Relaxed structures: Pnnm PtGe2(110) on P4/nmm LaCuOS(001)

2 cells of PtGe2(110) on 3 of LaCuOS(001), with [001] along [110]; the film is strained by −0.8% and −4.6% in the plane and +2.1% along its normal. The learned potential PET-MAD placed the film on the substrate, for up to three pairs of terminations. DFT then relaxed up to 6 Å on each side of the interface, with the rest of the substrate held and the rest of the film rigid, and the same atoms of each slab alone.

The interface (18 Cu, 24 Ge, 18 La, 18 O, 12 Pt and 18 S atoms), relaxed in r2SCAN+rVV10:
108
Lattice="3.9645 3.9645 0 -7.929 3.9645 0 0 0 51.2" pbc="T T F"
Cu -3.971 3.955 6.738
Cu -0.006 3.955 6.738
Cu -3.971 7.919 6.738
S 0.002 1.972 7.523
S -3.963 5.936 7.523
S 0.002 5.936 7.523
La -5.944 3.966 9.275
La -1.98 3.966 9.275
La 1.985 3.966 9.275
O -1.981 1.983 10.532
O 1.984 1.983 10.532
O -7.926 3.965 10.514
O -3.962 3.965 10.514
O 0.002 3.965 10.514
O -1.981 5.948 10.532
La -3.963 1.982 11.793
La 0.002 1.982 11.793
La -3.963 5.947 11.793
S -5.947 3.965 13.386
S -1.982 3.965 13.386
S 1.982 3.965 13.386
Cu 0 0 14.734
Cu -1.982 1.982 14.734
Cu 1.982 1.982 14.734
Cu -3.965 3.965 14.734
Cu 0 3.965 14.734
Cu -1.982 5.947 14.734
S -3.965 1.982 16.081
S 0 1.982 16.081
S -3.964 5.947 16.081
La -5.947 3.965 17.7
La -1.982 3.965 17.7
La 1.982 3.965 17.7
O 0 0 18.966
O -1.982 1.982 18.966
O 1.982 1.982 18.966
O -3.965 3.965 18.966
O 0 3.965 18.966
O -1.982 5.947 18.966
La -3.965 1.982 20.232
La 0 1.982 20.232
La -3.964 5.947 20.232
S -5.947 3.965 21.85
S -1.982 3.965 21.85
S 1.982 3.965 21.85
Cu 0 0 23.198
Cu -1.982 1.982 23.198
Cu 1.982 1.982 23.198
Cu -3.965 3.965 23.198
Cu 0 3.965 23.198
Cu -1.982 5.947 23.198
S -3.965 1.982 24.546
S 0 1.982 24.546
S -3.964 5.947 24.546
La -5.956 3.968 26.195
La -1.976 3.969 26.174
La 1.977 3.955 26.174
O -1.979 1.977 27.436
O -3.956 3.969 27.412
O 0.003 3.96 27.442
O 3.945 3.964 27.438
O 1.967 1.989 27.468
O -1.977 5.945 27.45
La -3.941 1.984 28.707
La -0.027 1.983 28.732
La -3.966 5.941 28.708
S -5.926 3.972 30.222
S -1.967 3.882 30.374
S 1.866 4.08 30.568
Cu -1.907 5.954 31.271
Cu 1.867 1.958 31.373
Cu -1.989 2.054 31.876
Ge -3.983 6.293 32.335
Ge 0.228 1.363 32.999
Ge -3.639 3.4 33.268
Ge -1.629 5.499 33.608
Pt -5.304 5.183 34.154
Pt -1.274 3.099 34.373
Pt 0.668 5.19 34.468
Pt -3.283 7.182 34.539
Ge 1.093 2.857 35.246
Ge -1.018 0.822 35.429
Ge -3.804 5.588 36.349
Ge -5.691 3.735 36.373
Ge -2.015 3.904 36.636
Ge -0.072 5.918 36.698
Ge 1.12 2.744 37.717
Ge -0.867 0.779 37.841
Pt -2.499 2.399 38.672
Pt -6.463 4.383 38.67
Pt -0.516 4.382 38.672
Pt -4.481 6.365 38.67
Ge -4.132 4.033 39.513
Ge -2.15 6.015 39.513
Ge -0.995 2.875 40.7
Ge 0.988 4.857 40.7
Ge 0.728 1.152 40.978
Ge 2.71 3.135 40.978
Ge -4.067 3.958 41.975
Ge -2.085 5.94 41.975
Pt -5.688 5.588 42.947
Pt -3.706 7.57 42.947
Pt -1.774 3.649 42.959
Pt 0.208 5.631 42.959
Ge -1.385 1.279 43.789
Ge 0.598 3.261 43.789
Ge -5.438 3.345 44.467
Ge -3.456 5.327 44.467

The strained slab of Pnnm PtGe2(110) alone (24 Ge and 12 Pt atoms), relaxed in r2SCAN+rVV10:
36
Lattice="3.9645 3.9645 0 -7.929 3.9645 0 0 0 25.6" pbc="T T F"
Ge 0.383 1.444 7.107
Ge 2.366 3.426 7.107
Ge -3.632 3.504 7.7
Ge -1.649 5.487 7.7
Pt -1.256 3.112 8.514
Pt 0.726 5.094 8.514
Pt -5.264 5.154 8.525
Pt -3.281 7.136 8.525
Ge -0.946 0.831 9.525
Ge 1.037 2.813 9.525
Ge -5.743 3.639 10.508
Ge -3.761 5.622 10.508
Ge -2.033 3.914 10.78
Ge -0.051 5.896 10.78
Ge -0.874 0.763 11.962
Ge 1.108 2.745 11.962
Pt -2.51 2.387 12.805
Pt -6.474 4.37 12.803
Pt -0.527 4.369 12.805
Pt -4.492 6.352 12.803
Ge -4.143 4.02 13.646
Ge -2.161 6.002 13.646
Ge -1.005 2.862 14.834
Ge 0.977 4.845 14.834
Ge 0.717 1.14 15.112
Ge 2.699 3.122 15.112
Ge -4.078 3.945 16.108
Ge -2.096 5.927 16.108
Pt -1.785 3.636 17.092
Pt -5.699 5.575 17.081
Pt 0.197 5.619 17.092
Pt -3.717 7.558 17.081
Ge -1.396 1.267 17.922
Ge 0.587 3.249 17.922
Ge -5.449 3.332 18.601
Ge -3.467 5.314 18.601
